Relaxed structures from a DFT study of B on C's site at the Frank partial of interstitial type in C (Fd-3m)

They can include metastable forms and reference structures, such as a clean host or a free molecule. Learned potentials proposed many of the starting structures, and made any amorphous part.

Carriers that the clean core traps (C624, charge -2), relaxed in r2SCAN:
624
Lattice="13.1884 -13.3421 0.0001 13.2961 13.3421 0.0001 0 0 10.0687" pbc="T T T"
C 16.673 -8.156 0.005
C 16.7 -6.63 0.031
C 12.279 -6.46 0.007
C 9.323 -6.063 0
C 13.756 -5.961 0.023
C 9.309 -4.495 0.026
C 10.787 -3.91 0.046
C 15.324 3.923 0.041
C 12.342 4.427 0.048
C 16.796 4.524 0.024
C 12.35 5.967 0.021
C 16.779 6.086 0.001
C 13.827 6.47 0.005
C 9.407 6.629 0.031
C 9.433 8.156 0.005
C 18.184 -6.258 0.055
C 18.209 -4.7 0.074
C 13.767 -4.422 0.051
C 19.687 -4.336 0.08
C 15.262 -3.957 0.069
C 19.739 -2.768 0.1
C 15.285 -2.393 0.1
C 10.782 -2.339 0.079
C 7.78 -1.934 0.082
C 16.785 -1.934 0.131
C 12.289 -1.815 0.088
C 12.306 -0.247 0.114
C 13.811 0.254 0.113
C 13.83 1.822 0.083
C 9.326 1.929 0.127
C 18.335 1.958 0.058
C 15.342 2.348 0.068
C 10.827 2.395 0.097
C 6.372 2.744 0.092
C 10.847 3.958 0.066
C 6.424 4.323 0.073
C 7.9 4.691 0.07
C 7.925 6.252 0.053
C 16.78 -0.314 0.195
C 9.334 0.317 0.192
C 7.862 -0.152 0.294
C 18.256 0.138 0.292
C 5.336 -0.901 1.007
C 20.763 0.908 1.007
C 23.567 -1.251 1.145
C 3.88 -0.722 1.072
C 22.231 -0.706 1.096
C 3.868 0.713 1.094
C 22.218 0.731 1.073
C 2.532 1.259 1.143
C 12.991 -12.576 1.157
C 15.847 -10.585 1.205
C 11.58 -10.527 1.189
C 13.003 -10.007 1.204
C 8.628 -8.693 1.216
C 13.009 -8.492 1.233
C 10.084 -8.063 1.23
C 14.471 -8.013 1.248
C 7.131 -6.296 1.239
C 7.115 -4.745 1.243
C 4.125 -3.135 1.189
C 21.949 -3.112 1.226
C 23.444 -2.752 1.206
C 5.554 -2.39 1.182
C 24.904 1.278 1.151
C 20.55 2.401 1.178
C 4.156 3.114 1.224
C 21.978 3.148 1.188
C 18.989 4.763 1.24
C 18.971 6.314 1.238
C 11.633 8.019 1.248
C 16.018 8.08 1.23
C 13.094 8.502 1.232
C 17.476 8.708 1.217
C 13.098 10.017 1.204
C 14.52 10.539 1.189
C 14.489 12.074 1.151
C 13.106 12.586 1.157
C 17.394 -8.728 1.261
C 18.912 -6.856 1.314
C 10.066 -6.53 1.254
C 14.489 -6.492 1.276
C 15.975 -6.061 1.294
C 11.537 -5.961 1.271
C 20.411 -4.943 1.313
C 15.997 -4.512 1.322
C 11.533 -4.413 1.299
C 17.487 -4.098 1.341
C 8.564 -4.022 1.289
C 13.026 -3.895 1.314
C 8.537 -2.407 1.33
C 13.036 -2.339 1.342
C 10.034 -1.823 1.348
C 16.082 1.834 1.341
C 13.08 2.347 1.338
C 17.577 2.422 1.316
C 13.085 3.903 1.311
C 17.542 4.043 1.282
C 8.623 4.095 1.338
C 14.576 4.423 1.295
C 10.112 4.513 1.319
C 5.698 4.934 1.31
C 14.568 5.973 1.269
C 10.133 6.062 1.293
C 11.617 6.497 1.275
C 16.037 6.549 1.253
C 7.198 6.848 1.315
C 8.713 8.728 1.263
C 17.522 -2.506 1.38
C 19.02 -2.105 1.428
C 14.544 -1.846 1.359
C 14.553 -0.272 1.383
C 10.067 -0.225 1.412
C 16.049 0.233 1.413
C 11.563 0.28 1.382
C 11.571 1.852 1.356
C 7.089 2.098 1.422
C 8.588 2.505 1.376
C 18.98 -0.439 1.669
C 7.128 0.441 1.664
C 5.737 -0.066 2.156
C 20.365 0.073 2.159
C 21.463 -1.041 2.346
C 4.638 1.048 2.342
C 13.668 -12.064 2.42
C 3.358 -2.729 2.434
C 3.252 -1.242 2.362
C 1.86 -0.753 2.397
C 24.246 -0.747 2.406
C 1.852 0.756 2.404
C 24.237 0.763 2.398
C 22.846 1.252 2.364
C 22.743 2.741 2.434
C 12.43 12.074 2.42
C 13.708 -10.526 2.457
C 10.859 -10.031 2.453
C 15.153 -10.047 2.469
C 10.831 -8.526 2.482
C 15.19 -8.548 2.501
C 16.673 -8.155 2.522
C 12.281 -7.985 2.497
C 7.864 -6.733 2.497
C 16.701 -6.628 2.548
C 12.279 -6.459 2.524
C 9.323 -6.064 2.517
C 13.757 -5.96 2.54
C 9.309 -4.495 2.543
C 6.377 -4.317 2.489
C 6.326 -2.764 2.476
C 21.24 -2.515 2.48
C 4.865 2.519 2.477
C 19.78 2.775 2.474
C 19.725 4.333 2.487
C 16.797 4.514 2.538
C 21.181 5.071 2.482
C 12.35 5.967 2.538
C 16.78 6.081 2.514
C 13.826 6.47 2.522
C 9.407 6.629 2.548
C 18.238 6.751 2.496
C 13.822 7.996 2.496
C 9.433 8.156 2.523
C 18.219 8.286 2.482
C 15.271 8.541 2.481
C 10.915 8.553 2.502
C 15.242 10.044 2.453
C 10.95 10.054 2.47
C 12.393 10.535 2.457
C 18.184 -6.256 2.571
C 18.209 -4.694 2.589
C 13.768 -4.42 2.567
C 19.685 -4.327 2.592
C 15.264 -3.954 2.585
C 10.788 -3.91 2.563
C 19.735 -2.746 2.614
C 15.287 -2.389 2.617
C 10.782 -2.339 2.596
C 7.78 -1.934 2.599
C 16.788 -1.925 2.648
C 12.29 -1.814 2.605
C 12.306 -0.247 2.632
C 13.81 0.256 2.632
C 13.826 1.823 2.603
C 9.326 1.929 2.644
C 18.327 1.956 2.592
C 10.828 2.395 2.614
C 15.332 2.35 2.593
C 6.372 2.744 2.609
C 15.321 3.922 2.559
C 10.847 3.958 2.583
C 6.424 4.322 2.59
C 12.342 4.427 2.565
C 7.901 4.691 2.587
C 7.925 6.251 2.57
C 16.779 -0.307 2.713
C 9.334 0.318 2.709
C 7.862 -0.151 2.811
C 18.251 0.158 2.819
C 5.336 -0.901 3.524
C 20.764 0.911 3.53
C 3.88 -0.722 3.589
C 22.23 -0.706 3.616
C 3.868 0.713 3.611
C 22.219 0.732 3.593
C 12.991 -12.576 3.675
C 15.847 -10.585 3.722
C 11.58 -10.527 3.706
C 13.003 -10.007 3.721
C 8.628 -8.692 3.733
C 13.01 -8.492 3.75
C 10.085 -8.063 3.746
C 4.124 -3.135 3.705
C 21.948 -3.111 3.744
C 23.443 -2.751 3.723
C 5.554 -2.389 3.698
C 23.567 -1.251 3.663
C 2.532 1.259 3.66
C 24.904 1.279 3.669
C 20.55 2.403 3.698
C 4.156 3.114 3.741
C 21.979 3.149 3.705
C 16.018 8.081 3.744
C 13.094 8.502 3.749
C 17.475 8.709 3.732
C 13.098 10.017 3.721
C 14.52 10.539 3.706
C 14.489 12.074 3.668
C 13.106 12.586 3.675
C 17.394 -8.728 3.778
C 14.472 -8.013 3.765
C 18.912 -6.855 3.83
C 10.066 -6.53 3.771
C 14.489 -6.491 3.793
C 7.131 -6.295 3.755
C 15.975 -6.06 3.811
C 11.538 -5.96 3.787
C 20.41 -4.941 3.828
C 7.115 -4.745 3.759
C 15.998 -4.511 3.838
C 11.534 -4.412 3.815
C 8.564 -4.022 3.805
C 13.027 -3.894 3.831
C 8.536 -2.408 3.847
C 17.575 2.429 3.843
C 13.084 3.903 3.829
C 17.541 4.048 3.8
C 14.575 4.424 3.813
C 10.112 4.513 3.837
C 18.989 4.765 3.756
C 5.698 4.935 3.827
C 14.568 5.974 3.785
C 10.133 6.062 3.81
C 18.971 6.315 3.754
C 11.617 6.497 3.792
C 16.036 6.551 3.767
C 7.197 6.849 3.829
C 11.633 8.019 3.765
C 8.712 8.729 3.779
C 17.487 -4.096 3.857
C 17.523 -2.503 3.897
C 13.036 -2.339 3.859
C 19.02 -2.1 3.946
C 10.034 -1.822 3.865
C 14.545 -1.845 3.877
C 14.554 -0.271 3.902
C 10.067 -0.225 3.93
C 16.049 0.236 3.935
C 11.563 0.28 3.9
C 16.08 1.837 3.864
C 11.571 1.853 3.875
C 7.089 2.098 3.939
C 13.08 2.347 3.858
C 8.588 2.505 3.893
C 8.623 4.095 3.855
C 18.978 -0.43 4.201
C 7.128 0.441 4.181
C 5.737 -0.066 4.673
C 20.362 0.076 4.682
C 13.668 -12.064 4.937
C 3.252 -1.242 4.879
C 21.459 -1.041 4.865
C 1.86 -0.753 4.914
C 24.244 -0.747 4.924
C 1.852 0.756 4.921
C 24.236 0.763 4.916
C 4.638 1.048 4.859
C 22.844 1.254 4.884
C 12.429 12.074 4.938
C 13.708 -10.526 4.974
C 10.859 -10.031 4.97
C 15.152 -10.047 4.986
C 10.831 -8.525 4.999
C 15.19 -8.548 5.018
C 16.673 -8.155 5.039
C 12.281 -7.985 5.014
C 7.865 -6.731 5.013
C 12.279 -6.459 5.041
C 9.323 -6.063 5.034
C 6.378 -4.315 5.005
C 6.326 -2.763 4.993
C 3.359 -2.729 4.951
C 21.239 -2.517 4.997
C 4.865 2.519 4.994
C 22.743 2.743 4.952
C 19.782 2.782 4.992
C 19.727 4.34 5.003
C 16.793 4.533 5.049
C 21.182 5.074 4.998
C 16.777 6.09 5.026
C 13.826 6.47 5.039
C 18.237 6.756 5.011
C 13.823 7.996 5.013
C 9.432 8.157 5.04
C 18.218 8.288 4.998
C 15.272 8.54 4.998
C 10.914 8.553 5.019
C 15.242 10.044 4.97
C 10.949 10.054 4.988
C 12.392 10.535 4.974
C 16.701 -6.629 5.065
C 18.184 -6.257 5.087
C 13.757 -5.961 5.057
C 18.209 -4.697 5.105
C 9.309 -4.495 5.06
C 13.768 -4.421 5.084
C 19.686 -4.332 5.104
C 15.264 -3.955 5.102
C 10.788 -3.91 5.079
C 19.735 -2.759 5.129
C 15.287 -2.39 5.134
C 10.782 -2.339 5.113
C 7.78 -1.935 5.116
C 12.29 -1.814 5.122
C 12.308 -0.247 5.149
C 13.829 1.824 5.123
C 18.327 1.971 5.116
C 10.827 2.395 5.132
C 15.339 2.352 5.116
C 6.372 2.745 5.126
C 15.322 3.927 5.076
C 10.847 3.958 5.101
C 6.424 4.323 5.107
C 12.342 4.427 5.083
C 7.9 4.691 5.104
C 12.35 5.967 5.056
C 7.924 6.253 5.087
C 9.406 6.629 5.065
C 16.789 -1.928 5.166
C 16.782 -0.305 5.236
C 9.334 0.317 5.226
C 13.813 0.255 5.152
C 9.326 1.929 5.162
C 7.862 -0.151 5.328
C 18.245 0.167 5.355
C 5.336 -0.901 6.041
C 3.88 -0.722 6.107
C 22.226 -0.704 6.134
C 3.868 0.713 6.128
C 22.213 0.733 6.112
C 20.755 0.917 6.054
C 12.991 -12.576 6.192
C 15.847 -10.585 6.239
C 11.58 -10.527 6.224
C 13.003 -10.007 6.238
C 8.63 -8.687 6.25
C 4.125 -3.135 6.223
C 23.442 -2.751 6.24
C 5.554 -2.389 6.215
C 23.564 -1.25 6.18
C 2.532 1.259 6.178
C 24.904 1.279 6.187
C 20.551 2.417 6.217
C 21.978 3.153 6.222
C 17.476 8.708 6.25
C 13.098 10.017 6.238
C 14.52 10.538 6.223
C 14.489 12.074 6.185
C 13.106 12.585 6.192
C 17.394 -8.728 6.295
C 13.009 -8.493 6.267
C 10.085 -8.062 6.263
C 14.471 -8.014 6.282
C 18.912 -6.855 6.347
C 10.067 -6.529 6.288
C 14.488 -6.493 6.31
C 7.132 -6.292 6.272
C 15.974 -6.062 6.328
C 11.537 -5.961 6.304
C 20.411 -4.941 6.345
C 7.115 -4.743 6.276
C 11.534 -4.413 6.332
C 8.564 -4.021 6.322
C 13.026 -3.896 6.348
C 21.948 -3.111 6.261
C 4.156 3.114 6.258
C 13.085 3.903 6.346
C 17.532 4.071 6.301
C 14.576 4.426 6.33
C 18.994 4.781 6.271
C 5.697 4.935 6.344
C 14.568 5.974 6.303
C 10.133 6.062 6.328
C 18.972 6.322 6.269
C 11.617 6.497 6.309
C 16.037 6.55 6.286
C 7.197 6.85 6.347
C 11.633 8.019 6.282
C 16.018 8.08 6.263
C 13.094 8.502 6.266
C 8.712 8.729 6.296
C 15.996 -4.516 6.355
C 17.485 -4.101 6.373
C 17.524 -2.515 6.41
C 8.536 -2.408 6.364
C 13.036 -2.34 6.376
C 19.034 -2.124 6.442
C 14.544 -1.85 6.394
C 10.034 -1.823 6.382
C 14.56 -0.273 6.421
C 10.067 -0.225 6.447
C 11.563 0.28 6.417
C 16.098 1.842 6.389
C 11.571 1.852 6.392
C 13.08 2.347 6.375
C 8.588 2.505 6.41
C 17.593 2.49 6.355
C 8.623 4.095 6.372
C 10.112 4.513 6.354
C 16.063 0.228 6.461
C 7.089 2.098 6.457
C 18.97 -0.449 6.737
C 7.128 0.441 6.699
C 5.737 -0.066 7.19
C 20.348 0.08 7.203
C 3.252 -1.242 7.396
C 21.456 -1.04 7.381
C 1.86 -0.753 7.431
C 24.244 -0.747 7.44
C 1.853 0.756 7.439
C 24.235 0.764 7.433
C 4.638 1.048 7.376
C 22.843 1.254 7.4
C 13.668 -12.064 7.454
C 13.708 -10.526 7.491
C 10.857 -10.031 7.488
C 15.152 -10.047 7.504
C 10.83 -8.526 7.516
C 15.189 -8.548 7.535
C 12.279 -7.986 7.531
C 7.87 -6.724 7.531
C 6.378 -4.315 7.523
C 6.326 -2.763 7.511
C 3.359 -2.729 7.468
C 21.24 -2.518 7.514
C 4.864 2.519 7.511
C 22.741 2.743 7.468
C 19.773 2.832 7.504
C 19.749 4.372 7.519
C 21.185 5.088 7.516
C 16.78 6.086 7.549
C 18.239 6.754 7.531
C 13.823 7.996 7.531
C 18.219 8.288 7.517
C 15.272 8.54 7.516
C 10.914 8.553 7.536
C 15.243 10.043 7.487
C 10.949 10.054 7.505
C 12.392 10.535 7.491
C 12.429 12.074 7.454
C 16.673 -8.155 7.556
C 16.7 -6.63 7.582
C 12.278 -6.461 7.558
C 18.184 -6.257 7.605
C 9.324 -6.059 7.551
C 13.754 -5.964 7.574
C 18.208 -4.697 7.623
C 9.31 -4.493 7.577
C 13.764 -4.427 7.602
C 19.685 -4.331 7.626
C 15.255 -3.966 7.619
C 10.788 -3.909 7.597
C 19.738 -2.758 7.643
C 15.276 -2.413 7.65
C 10.782 -2.339 7.63
C 7.78 -1.934 7.633
C 12.29 -1.815 7.639
C 13.83 1.823 7.638
C 18.389 2.174 7.584
C 10.827 2.395 7.649
C 15.34 2.351 7.627
C 6.372 2.745 7.643
C 15.324 3.926 7.594
C 10.847 3.958 7.618
C 6.424 4.323 7.624
C 12.342 4.427 7.6
C 16.796 4.525 7.572
C 7.9 4.691 7.621
C 12.35 5.967 7.573
C 7.924 6.253 7.604
C 13.827 6.47 7.557
C 9.407 6.629 7.582
C 9.433 8.156 7.557
C 16.764 -1.959 7.682
C 12.308 -0.247 7.666
C 9.333 0.317 7.743
C 13.813 0.254 7.667
C 9.326 1.929 7.679
C 16.784 -0.374 7.764
C 7.861 -0.152 7.845
C 18.237 -0.071 7.909
C 5.335 -0.901 8.559
C 3.88 -0.722 8.624
C 22.228 -0.705 8.647
C 3.868 0.713 8.646
C 22.21 0.733 8.626
C 20.746 0.911 8.554
C 12.991 -12.576 8.709
C 11.58 -10.527 8.74
C 4.125 -3.135 8.74
C 5.554 -2.389 8.733
C 23.565 -1.25 8.696
C 2.532 1.259 8.695
C 24.904 1.279 8.703
C 20.543 2.411 8.725
C 21.975 3.151 8.738
C 14.52 10.538 8.74
C 14.489 12.074 8.702
C 13.106 12.585 8.709
C 15.847 -10.585 8.756
C 13.003 -10.007 8.755
C 8.629 -8.688 8.767
C 17.394 -8.728 8.812
C 13.009 -8.493 8.784
C 10.084 -8.062 8.781
C 14.471 -8.014 8.8
C 10.066 -6.529 8.806
C 14.487 -6.494 8.828
C 7.133 -6.292 8.791
C 15.973 -6.064 8.846
C 11.537 -5.961 8.822
C 7.115 -4.743 8.795
C 8.564 -4.021 8.84
C 21.949 -3.112 8.778
C 23.443 -2.751 8.757
C 4.156 3.114 8.776
C 17.538 4.059 8.843
C 14.576 4.425 8.847
C 18.994 4.777 8.793
C 14.569 5.973 8.821
C 10.133 6.062 8.845
C 18.972 6.321 8.792
C 11.618 6.497 8.827
C 16.038 6.549 8.805
C 11.633 8.019 8.799
C 16.018 8.079 8.781
C 13.094 8.502 8.784
C 8.713 8.728 8.813
C 17.476 8.708 8.768
C 13.098 10.017 8.755
C 18.912 -6.855 8.865
C 20.411 -4.942 8.863
C 15.994 -4.518 8.873
C 11.533 -4.413 8.85
C 17.484 -4.105 8.894
C 13.025 -3.897 8.865
C 17.517 -2.526 8.934
C 8.536 -2.407 8.882
C 13.035 -2.341 8.894
C 14.542 -1.852 8.91
C 10.034 -1.823 8.899
C 14.556 -0.275 8.935
C 11.563 0.28 8.933
C 16.1 1.833 8.882
C 11.571 1.852 8.908
C 13.081 2.347 8.89
C 8.588 2.505 8.927
C 17.602 2.459 8.851
C 13.085 3.903 8.863
C 8.623 4.095 8.889
C 10.112 4.513 8.871
C 5.697 4.935 8.862
C 7.197 6.849 8.865
C 19.022 -2.131 8.994
C 10.067 -0.225 8.964
C 16.056 0.221 8.963
C 7.089 2.098 8.974
C 18.966 -0.507 9.215
C 7.128 0.44 9.216
C 5.737 -0.066 9.707
C 20.356 0.062 9.703
C 3.252 -1.242 9.914
C 21.46 -1.043 9.896
C 1.86 -0.753 9.948
C 24.236 0.763 9.948
C 4.638 1.048 9.894
C 22.843 1.253 9.913
C 13.668 -12.064 9.971
C 13.708 -10.526 10.008
C 10.858 -10.031 10.005
C 15.152 -10.047 10.021
C 10.83 -8.526 10.034
C 12.28 -7.986 10.049
C 7.864 -6.732 10.049
C 6.378 -4.316 10.041
C 6.326 -2.764 10.029
C 3.359 -2.729 9.985
C 21.24 -2.52 10.031
C 24.245 -0.747 9.956
C 1.853 0.756 9.956
C 4.865 2.519 10.028
C 22.741 2.742 9.984
C 19.781 2.777 10.022
C 19.727 4.337 10.038
C 21.181 5.072 10.034
C 18.238 6.754 10.05
C 13.823 7.996 10.048
C 18.219 8.287 10.035
C 15.272 8.54 10.033
C 15.243 10.043 10.005
C 10.95 10.054 10.022
C 12.393 10.535 10.008
C 12.429 12.074 9.971
C 15.189 -8.549 10.053
C 10.915 8.553 10.053
